Relaxed structures: CaFAt

Sheets with different numbers of (001) layers were taken from layered CaFAt, stacked as in the bulk. Indices refer to the conventional cell of the ordered crystal (P4/nmm). Each sheet stands free in vacuum, and its atoms and in-plane lattice relaxed.

CaFAt (P4/nmm), relaxed in rVV10 (our DFT code):
{"group": "P4/nmm", "origin": 2, "cell": {"a": 4.08, "c": 9.307}, "sites": [["At", "2c", 0.25, 0.25, 0.3245], ["Ca", "2c", 0.25, 0.25, 0.8673], ["F", "2a", 0.25, 0.75, 0]]}

CaFAt (P4/nmm), relaxed in r2SCAN+D3(BJ) (our DFT code):
{"group": "P4/nmm", "origin": 2, "cell": {"a": 4.047, "c": 9.316}, "sites": [["At", "2c", 0.25, 0.25, 0.3202], ["Ca", "2c", 0.25, 0.25, 0.8687], ["F", "2a", 0.25, 0.75, 0]]}

CaFAt (P4/nmm), relaxed in r2SCAN+D4 (our DFT code):
{"group": "P4/nmm", "origin": 2, "cell": {"a": 4.056, "c": 9.425}, "sites": [["At", "2c", 0.25, 0.25, 0.3171], ["Ca", "2c", 0.25, 0.25, 0.8703], ["F", "2a", 0.25, 0.75, 0]]}

A sheet of CaFAt (P4/nmm), 1 layer, relaxed in HSE06+D3 (VASP):
6
Lattice="4.0455 0 0 0 4.0455 0 0 0 19.0411" pbc="T T F"
At 2.023 0 6.486
Ca 0 2.023 8.271
F 0 0 9.521
F 2.023 2.023 9.521
Ca 2.023 0 10.771
At 0 2.023 12.555

A sheet of CaFAt (P4/nmm), 1 layer, relaxed in rVV10 (our DFT code):
6
Lattice="4.0707 0 0 0 4.0707 0 0 0 19.0411" pbc="T T F"
At 2.035 0 6.485
Ca 0 2.035 8.28
F 0 0 9.521
F 2.035 2.035 9.521
Ca 2.035 0 10.761
At 0 2.035 12.556

A sheet of CaFAt (P4/nmm), 1 layer, relaxed in r2SCAN+D3(BJ) (our DFT code):
6
Lattice="4.0446 0 0 0 4.0446 0 0 0 19.0411" pbc="T T F"
At 2.022 0 6.523
Ca 0 2.022 8.295
F 0 0 9.521
F 2.022 2.022 9.521
Ca 2.022 0 10.747
At 0 2.022 12.518

A sheet of CaFAt (P4/nmm), 1 layer, relaxed in r2SCAN+D4 (our DFT code):
6
Lattice="4.0538 0 0 0 4.0538 0 0 0 19.0411" pbc="T T F"
At 2.027 0 6.525
Ca 0 2.027 8.296
F 0 0 9.521
F 2.027 2.027 9.521
Ca 2.027 0 10.745
At 0 2.027 12.516

A sheet of CaFAt (P4/nmm), 2 layers, relaxed in HSE06+D3 (VASP):
12
Lattice="4.0427 0 0 0 4.0427 0 0 0 28.3474" pbc="T T F"
At 2.021 0 6.317
Ca 0 2.021 8.101
F 0 0 9.351
F 2.021 2.021 9.351
Ca 2.021 0 10.602
At 0 2.021 12.379
At 2.021 0 15.968
Ca 0 2.021 17.746
F 0 0 18.996
F 2.021 2.021 18.996
Ca 2.021 0 20.246
At 0 2.021 22.031

A sheet of CaFAt (P4/nmm), 2 layers, relaxed in rVV10 (our DFT code):
12
Lattice="4.0753 0 0 0 4.0753 0 0 0 28.3474" pbc="T T F"
At 2.038 0 6.483
Ca 0 2.038 8.275
F 0 0 9.513
F 2.038 2.038 9.513
Ca 2.038 0 10.751
At 0 2.038 12.54
At 2.038 0 15.808
Ca 0 2.038 17.597
F 0 0 18.834
F 2.038 2.038 18.834
Ca 2.038 0 20.072
At 0 2.038 21.864

A sheet of CaFAt (P4/nmm), 2 layers, relaxed in r2SCAN+D3(BJ) (our DFT code):
12
Lattice="4.0479 0 0 0 4.0479 0 0 0 28.3474" pbc="T T F"
At 2.024 0 6.505
Ca 0 2.024 8.28
F 0 0 9.505
F 2.024 2.024 9.505
Ca 2.024 0 10.728
At 0 2.024 12.489
At 2.024 0 15.859
Ca 0 2.024 17.62
F 0 0 18.843
F 2.024 2.024 18.843
Ca 2.024 0 20.067
At 0 2.024 21.842

A sheet of CaFAt (P4/nmm), 2 layers, relaxed in r2SCAN+D4 (our DFT code):
12
Lattice="4.055 0 0 0 4.055 0 0 0 28.3474" pbc="T T F"
At 2.028 0 6.463
Ca 0 2.028 8.234
F 0 0 9.457
F 2.028 2.028 9.457
Ca 2.028 0 10.68
At 0 2.028 12.447
At 2.028 0 15.9
Ca 0 2.028 17.667
F 0 0 18.89
F 2.028 2.028 18.89
Ca 2.028 0 20.114
At 0 2.028 21.884

A sheet of CaFAt (P4/nmm), 3 layers, relaxed in HSE06+D3 (VASP):
18
Lattice="4.0439 0 0 0 4.0439 0 0 0 37.6537" pbc="T T F"
At 2.022 0 6.159
Ca 0 2.022 7.944
F 0 0 9.193
F 2.022 2.022 9.193
Ca 2.022 0 10.443
At 0 2.022 12.22
At 2.022 0 15.802
Ca 0 2.022 17.577
F 0 0 18.827
F 2.022 2.022 18.827
Ca 2.022 0 20.076
At 0 2.022 21.852
At 2.022 0 25.434
Ca 0 2.022 27.21
F 0 0 28.461
F 2.022 2.022 28.461
Ca 2.022 0 29.71
At 0 2.022 31.494

A sheet of CaFAt (P4/nmm), 3 layers, relaxed in rVV10 (our DFT code):
18
Lattice="4.077 0 0 0 4.077 0 0 0 37.6537" pbc="T T F"
At 2.039 0 6.489
Ca 0 2.039 8.281
F 0 0 9.518
F 2.039 2.039 9.518
Ca 2.039 0 10.755
At 0 2.039 12.541
At 2.039 0 15.807
Ca 0 2.039 17.591
F 0 0 18.827
F 2.039 2.039 18.827
Ca 2.039 0 20.063
At 0 2.039 21.847
At 2.039 0 25.113
Ca 0 2.039 26.899
F 0 0 28.135
F 2.039 2.039 28.135
Ca 2.039 0 29.372
At 0 2.039 31.165

A sheet of CaFAt (P4/nmm), 3 layers, relaxed in r2SCAN+D3(BJ) (our DFT code):
18
Lattice="4.0459 0 0 0 4.0459 0 0 0 37.6537" pbc="T T F"
At 2.023 0 6.51
Ca 0 2.023 8.28
F 0 0 9.504
F 2.023 2.023 9.504
Ca 2.023 0 10.729
At 0 2.023 12.49
At 2.023 0 15.844
Ca 0 2.023 17.604
F 0 0 18.827
F 2.023 2.023 18.827
Ca 2.023 0 20.05
At 0 2.023 21.809
At 2.023 0 25.164
Ca 0 2.023 26.925
F 0 0 28.15
F 2.023 2.023 28.15
Ca 2.023 0 29.374
At 0 2.023 31.144

A sheet of CaFAt (P4/nmm), 3 layers, relaxed in r2SCAN+D4 (our DFT code):
18
Lattice="4.0554 0 0 0 4.0554 0 0 0 37.6537" pbc="T T F"
At 2.028 0 6.401
Ca 0 2.028 8.172
F 0 0 9.395
F 2.028 2.028 9.395
Ca 2.028 0 10.618
At 0 2.028 12.385
At 2.028 0 15.837
Ca 0 2.028 17.604
F 0 0 18.827
F 2.028 2.028 18.827
Ca 2.028 0 20.05
At 0 2.028 21.817
At 2.028 0 25.269
Ca 0 2.028 27.036
F 0 0 28.259
F 2.028 2.028 28.259
Ca 2.028 0 29.482
At 0 2.028 31.252
